Relaxed structures: In0.375Ga0.625As/In0.3125Al0.6875As0.9375P0.0625 on In0.375Ga0.625As(001)

Each layer is strained to the substrate's lattice, and an alloy is one quasirandom cell.

Bulk In0.3125Al0.6875As0.9375P0.0625, strained in its (001) plane (11 Al, 15 As, 5 In and 1 P atoms), relaxed in r2SCAN+rVV10:
32
Lattice="8.2222 0 0 0 8.2222 0 0 0 11.4891" pbc="T T T"
In 4.12 0.038 0.719
In 8.212 0.027 0.724
In 4.117 4.076 0.724
Al 8.216 4.083 0.728
As 1.961 4.007 2.188
As 2.06 0.097 2.279
As 6.257 4.119 2.257
As 6.159 8.211 2.347
Al 2.045 2.074 3.668
Al 6.178 2.071 3.663
In 2.08 6.143 3.704
Al 6.136 6.149 3.708
As 4.102 2.071 5.036
As 0.011 2.057 5.053
P 4.208 6.157 5.138
As 8.123 6.165 5.159
Al 4.114 4.13 6.425
Al 4.114 8.208 6.427
Al 0.003 0.027 6.463
Al 0.004 4.084 6.461
As 6.171 0.1 7.798
As 6.162 4.009 7.775
As 2.064 4.12 7.835
As 2.052 8.214 7.857
Al 2.044 2.071 9.241
Al 6.177 2.07 9.248
Al 2.036 6.152 9.26
In 6.189 6.153 9.261
As 4.12 2.058 10.567
As 8.211 2.154 10.658
As 4.013 6.167 10.682
As 0.1 6.068 10.773

A superlattice of the two layers (15 Al, 46 As, 15 Ga, 18 In and 2 P atoms), relaxed in r2SCAN:
96
Lattice="8.2222 0 0 0 8.2222 0 0 0 34.6897" pbc="T T T"
Ga 8.203 4.147 0.725
Ga 4.143 4.18 0.674
Ga 4.145 8.145 0.65
In 8.207 8.209 0.772
As 2.076 4.213 2.041
As 6.156 4.191 2.097
As 2.201 8.113 2.147
As 6.033 8.13 2.202
In 2.12 2.087 3.566
In 6.11 2.086 3.627
Ga 2.102 6.125 3.582
Ga 6.127 6.124 3.601
As 0.008 6.162 4.917
As 4.109 6.056 5.049
As 0.02 2.044 5.081
As 4.096 2.158 5.239
In 0.006 4.145 6.591
Ga 4.108 4.151 6.612
In 0.006 8.173 6.598
In 4.107 8.174 6.611
As 2.16 4.129 8.09
As 6.064 4.128 8.083
As 2.056 8.216 8.205
As 6.168 8.217 8.196
Ga 2.095 2.095 9.514
Ga 6.126 2.094 9.512
Ga 2.094 6.139 9.501
Ga 6.126 6.139 9.499
As 0 2.17 10.834
As 0.001 6.062 10.778
As 4.108 6.173 10.92
As 4.11 2.052 10.975
Ga 4.106 4.147 12.315
Ga 0.003 4.153 12.276
In 0.004 8.195 12.262
Ga 4.106 8.185 12.357
As 2.041 4.194 13.677
As 6.178 4.203 13.655
As 2.113 8.132 13.794
As 6.106 8.121 13.773
In 2.033 2.09 15.232
In 6.181 2.089 15.178
Ga 2.046 6.122 15.201
Ga 6.171 6.12 15.189
As 4.116 6.13 16.554
As 8.211 6.059 16.625
As 4.133 2.073 16.726
As 8.19 2.154 16.815
In 4.139 4.149 18.243
Al 8.189 4.149 18.213
In 4.144 8.174 18.185
In 8.186 8.169 18.202
As 2.062 0.055 19.724
As 1.951 4.057 19.653
As 6.264 4.152 19.774
As 6.156 8.184 19.847
Al 2.042 2.07 21.083
Al 6.176 2.069 21.127
In 2.075 6.15 21.209
Al 6.135 6.154 21.229
As 0.021 2.056 22.497
As 4.088 2.072 22.48
P 4.202 6.159 22.634
As 8.124 6.168 22.658
Al 0.006 0.039 23.925
Al 0.006 4.074 23.924
Al 4.107 4.122 23.889
Al 4.108 8.218 23.89
As 6.17 0.106 25.247
As 6.16 4.005 25.231
As 2.062 4.117 25.298
As 2.049 8.219 25.314
Al 2.041 2.067 26.689
Al 6.177 2.067 26.695
Al 2.034 6.157 26.711
In 6.19 6.157 26.71
As 4.117 2.046 27.998
As 8.21 2.151 28.097
As 4.01 6.183 28.13
As 0.102 6.074 28.228
In 4.113 4.067 29.622
In 8.216 0.039 29.664
In 4.114 0.052 29.665
Al 8.22 4.073 29.651
As 1.974 3.979 31.097
As 6.242 4.104 31.146
As 2.057 0.126 31.235
As 6.162 0.006 31.284
Al 2.056 2.097 32.643
Al 6.17 2.093 32.596
In 2.097 6.125 32.577
Al 6.126 6.129 32.577
As 4.128 2.075 34.013
As 8.212 2.151 33.986
P 4.215 6.144 33.996
As 8.122 6.087 33.967
